Relaxed surfaces of As8Zr7Ni2 (Pm)

Miller indices refer to the conventional cell with roughly a = 6.7 Å, b = 3.9 Å, c = 12.9 Å, beta = 90.2°. A slab's termination, or an adsorbate's site, needn't be the most stable one. Unless it was free, the lattice is the bulk crystal's, which may come from another functional.

A (001) slab (16 As, 4 Ni and 14 Zr atoms), relaxed in r2SCAN with the first 16 atoms held:
34
Lattice="7.7241 0 0 3.8621 6.714 0 0 0 28.0892" pbc="T T F"
As 3.862 2.275 12.235
As 7.724 2.275 12.235
As 5.793 5.625 12.252
As 9.655 5.625 12.252
Ni 3.862 0.036 12.392
Ni 7.724 0.036 12.392
Ni 5.793 3.391 12.474
Ni 9.655 3.391 12.474
Zr 1.931 1.167 14.114
Zr 5.793 1.167 14.114
Zr 3.862 4.502 14.13
Zr 7.724 4.502 14.13
As 3.862 0.045 15.665
As 7.724 0.045 15.665
As 5.793 3.381 15.728
As 9.655 3.381 15.728
Zr 9.655 5.622 7.854
As 0.063 0.062 8.842
As 3.799 0.062 8.842
As 1.931 3.319 8.848
As 5.793 3.389 8.997
Zr 1.931 1.152 10.428
Zr 5.793 1.175 10.407
Zr 3.884 4.495 10.415
Zr 7.702 4.495 10.415
Zr 5.793 5.641 17.125
Zr 3.915 2.229 17.312
Zr 7.671 2.229 17.312
Zr 9.655 5.697 17.293
As 5.793 1.139 18.846
As 1.931 1.146 18.899
As 3.856 4.509 18.879
As 7.73 4.509 18.879
Zr 5.793 5.616 20.093

A (100) slab (16 As, 4 Ni and 14 Zr atoms), relaxed in r2SCAN with the first 17 atoms held:
34
Lattice="3.8621 0 0 0 13.0895 0 0 0 29.5407" pbc="T T F"
As 0 0.156 11.88
As 0 6.457 11.968
Ni 0 9.731 11.954
Zr 1.931 1.541 13.101
Zr 1.931 4.916 13.08
As 1.931 9.879 13.079
As 0 3.26 14.218
Zr 0 8.008 14.214
Zr 0 11.692 14.206
As 1.931 0.145 15.327
As 1.931 6.418 15.346
Ni 1.931 9.671 15.313
As 0 9.918 16.428
Zr 0 4.831 16.51
Zr 1.931 8.047 17.549
Zr 1.931 11.742 17.526
As 1.931 3.313 17.626
Zr 0 7.896 8.005
As 1.931 6.096 8.439
Ni 1.931 9.558 8.646
As 0 10.182 9.638
Zr 0 4.888 9.956
Zr 1.931 8.001 10.696
As 1.931 3.269 10.902
Zr 1.931 11.592 11.035
As 0 0.237 18.596
Ni 0 9.383 18.73
As 0 6.706 18.883
Zr 1.931 4.919 19.652
As 1.931 10.02 19.791
Zr 1.931 1.632 19.989
Zr 0 11.697 20.731
As 0 3.393 20.82
As 1.931 13.03 21.969
